Relaxed point defects in CsInS2 (C2/c)

Each is one defect in a periodic cell, named by the atoms that it adds and removes. Nearby atoms may have rearranged, and its site needn't be the most stable one. Unless it was free, the lattice is the bulk crystal's, which may come from another functional.

Zn in place of one In atom (Cs16In15S32Zn, charge -1), relaxed in r2SCAN:
64
Lattice="0 -11.289 0 -11.2892 0 -0.0082 2.8241 0 -16.2642" pbc="T T T"
S 2.087 -9.123 -15.098
S -3.437 -3.6 -15.089
S -6.329 -6.371 -15.039
S -0.654 -0.739 -15.039
Cs -3.574 -9.147 -14.464
Cs -0.671 -6.372 -14.502
Cs 2.11 -3.486 -14.454
Cs -6.39 -0.645 -14.46
In -4.894 -4.949 -13.579
In -2.083 -2.157 -13.572
In 0.774 -10.584 -13.543
In -7.755 -7.813 -13.539
S -6.335 -9.234 -12.171
S -0.773 -9.155 -12.23
S -3.51 -6.431 -12.172
S 2.102 -6.273 -12.21
S -6.379 -3.527 -12.233
S -0.607 -3.544 -12.159
S -9.091 -0.707 -12.177
S -3.502 -0.657 -12.238
Zn -7.775 -10.557 -10.852
In 0.763 -7.822 -10.803
In -2.117 -4.935 -10.787
In -4.953 -2.077 -10.808
Cs -3.608 -9.253 -9.945
Cs -6.429 -6.454 -9.916
Cs -9.057 -3.416 -9.942
Cs -0.598 -0.625 -9.915
S -9.116 -9.229 -9.385
S -6.388 -0.638 -9.435
S -0.705 -6.389 -9.346
S -3.528 -3.507 -9.321
S -2.116 -10.587 -6.909
S -4.914 -7.75 -6.94
S -7.749 -4.933 -6.917
S 0.697 -2.142 -6.936
Cs -7.744 -10.581 -6.493
Cs -4.952 -2.09 -6.45
Cs 0.722 -7.78 -6.442
Cs -2.104 -4.941 -6.421
In -6.327 -6.354 -5.452
In -3.527 -9.161 -5.44
In -9.176 -3.523 -5.447
In -0.692 -0.721 -5.448
S -4.928 -10.66 -4.066
S 0.708 -10.51 -4.076
S -7.832 -7.755 -4.086
S -2.033 -7.765 -4.057
S -10.57 -5.022 -4.068
S -4.934 -4.856 -4.071
S -7.68 -2.12 -4.074
S -2.19 -2.115 -4.066
In -6.339 -9.158 -2.708
In -3.537 -6.359 -2.693
In -0.686 -3.516 -2.695
In -9.179 -0.715 -2.707
Cs -2.11 -10.59 -1.706
Cs -10.571 -7.758 -1.739
Cs -7.755 -4.945 -1.714
Cs -4.931 -2.108 -1.736
S -7.762 -10.575 -1.239
S -4.952 -7.753 -1.198
S -2.112 -4.934 -1.23
S -10.576 -2.116 -1.202

Zn in place of one In atom (Cs16In15S32Zn, charge +1), loosely relaxed in r2SCAN:
64
Lattice="0 -11.289 0 -11.2892 0 -0.0082 2.8241 0 -16.2642" pbc="T T T"
S 2.077 -9.135 -15.095
S -0.73 -0.689 -15.059
S -6.337 -6.372 -15.038
S -3.482 -3.565 -15.047
Cs -3.571 -9.162 -14.537
Cs -0.733 -6.313 -14.489
Cs 2.096 -3.529 -14.498
Cs -6.345 -0.72 -14.531
In 0.704 -10.567 -13.591
In -7.79 -7.775 -13.581
In -4.923 -4.945 -13.559
In -2.118 -2.116 -13.562
S -6.291 -9.182 -12.216
S -0.8 -9.165 -12.225
S -3.53 -6.446 -12.188
S 2.105 -6.275 -12.197
S -6.435 -3.54 -12.217
S -0.627 -3.524 -12.182
S 2.104 -0.784 -12.229
S -3.537 -0.623 -12.206
In -7.789 -10.587 -10.849
In 0.704 -7.786 -10.84
In -2.137 -4.931 -10.827
In -4.939 -2.134 -10.85
Cs -3.536 -9.182 -9.892
Cs -6.377 -6.387 -9.868
Cs -9.15 -3.545 -9.896
Cs -0.696 -0.691 -9.885
S -0.714 -6.364 -9.37
S -6.377 -0.73 -9.379
S -9.198 -9.198 -9.343
S -3.558 -3.544 -9.337
S -2.106 -10.573 -6.868
S -5.087 -7.958 -6.881
S 0.729 -2.179 -6.929
S -8.006 -5.289 -6.805
Cs 0.537 -7.862 -6.455
Cs -1.923 -4.806 -6.496
Cs -4.767 -1.916 -6.461
Cs -7.755 -10.658 -6.445
In -6.203 -6.281 -5.478
In -0.634 -0.713 -5.45
In -3.577 -9.22 -5.355
In -9.215 -3.608 -5.403
S -4.773 -4.666 -4.365
S -10.485 -10.503 -4.114
S -7.671 -2.182 -4.126
S -2.134 -2.108 -4.075
S -4.903 -10.758 -3.975
S -2.071 -7.813 -3.995
S 0.684 -5.098 -3.987
S -7.08 -7.471 -3.311
In -3.529 -6.189 -2.914
Zn -6.352 -9.706 -2.694
In -0.714 -3.55 -2.676
In -9.149 -0.771 -2.728
S -5.588 -7.399 -1.845
Cs -1.975 -10.735 -1.723
Cs -10.439 -7.862 -1.717
Cs -4.914 -2.172 -1.741
Cs -7.994 -4.631 -1.558
S -7.767 -10.636 -1.245
S -2.249 -4.917 -1.237
S -10.615 -2.108 -1.208

Zn in place of one In atom (Cs16In15S32Zn, atomic moments summing to 0.6 μB), relaxed in r2SCAN:
64
Lattice="0 -11.289 0 -11.2892 0 -0.0082 2.8241 0 -16.2642" pbc="T T T"
S 1.882 -8.925 -15.193
S -6.307 -6.411 -14.992
S -3.436 -3.603 -15.026
S -0.622 -0.766 -14.988
Cs -6.108 -0.929 -14.654
Cs -3.579 -9.157 -14.495
Cs -0.734 -6.309 -14.5
Cs 2.106 -3.488 -14.491
In 0.725 -10.459 -13.628
In -7.885 -7.77 -13.626
In -4.903 -4.96 -13.527
In -2.081 -2.15 -13.514
S -6.603 -9.504 -12.378
S -8.828 -0.45 -12.391
S -0.785 -9.17 -12.175
S -9.176 -6.268 -12.164
S -6.406 -3.531 -12.203
S -3.505 -0.641 -12.194
S -3.532 -6.456 -12.13
S -0.594 -3.527 -12.11
In 0.74 -7.804 -10.771
In -4.967 -2.077 -10.793
In -2.129 -4.934 -10.749
Zn -7.814 -10.541 -10.599
Cs -3.637 -9.268 -9.885
Cs -6.424 -6.431 -9.869
Cs -9.056 -3.396 -9.894
Cs -0.617 -0.622 -9.86
S -6.396 -0.648 -9.375
S -9.158 -9.203 -9.302
S -0.712 -6.38 -9.32
S -3.555 -3.507 -9.31
S -2.112 -10.571 -6.907
S -4.919 -7.746 -6.935
S -7.748 -4.923 -6.914
S 0.714 -2.118 -6.932
Cs -7.757 -10.585 -6.397
Cs 0.704 -7.765 -6.37
Cs -2.122 -4.942 -6.382
Cs -4.952 -2.099 -6.388
In -3.531 -9.153 -5.432
In -6.33 -6.348 -5.444
In -9.176 -3.518 -5.439
In -0.696 -0.715 -5.445
S -4.929 -10.651 -4.055
S 0.695 -10.51 -4.056
S -7.83 -7.747 -4.073
S -10.575 -5.013 -4.062
S -2.195 -2.114 -4.073
S -2.046 -7.764 -4.033
S -4.944 -4.86 -4.045
S -7.683 -2.132 -4.044
In -6.334 -9.146 -2.698
In -3.547 -6.361 -2.665
In -0.702 -3.517 -2.697
In -9.189 -0.717 -2.7
Cs -10.569 -7.75 -1.774
Cs -2.12 -10.6 -1.739
Cs -7.752 -4.953 -1.713
Cs -4.917 -2.123 -1.739
S -7.763 -10.571 -1.24
S -4.965 -7.749 -1.167
S -2.128 -4.915 -1.213
S -10.596 -2.117 -1.198
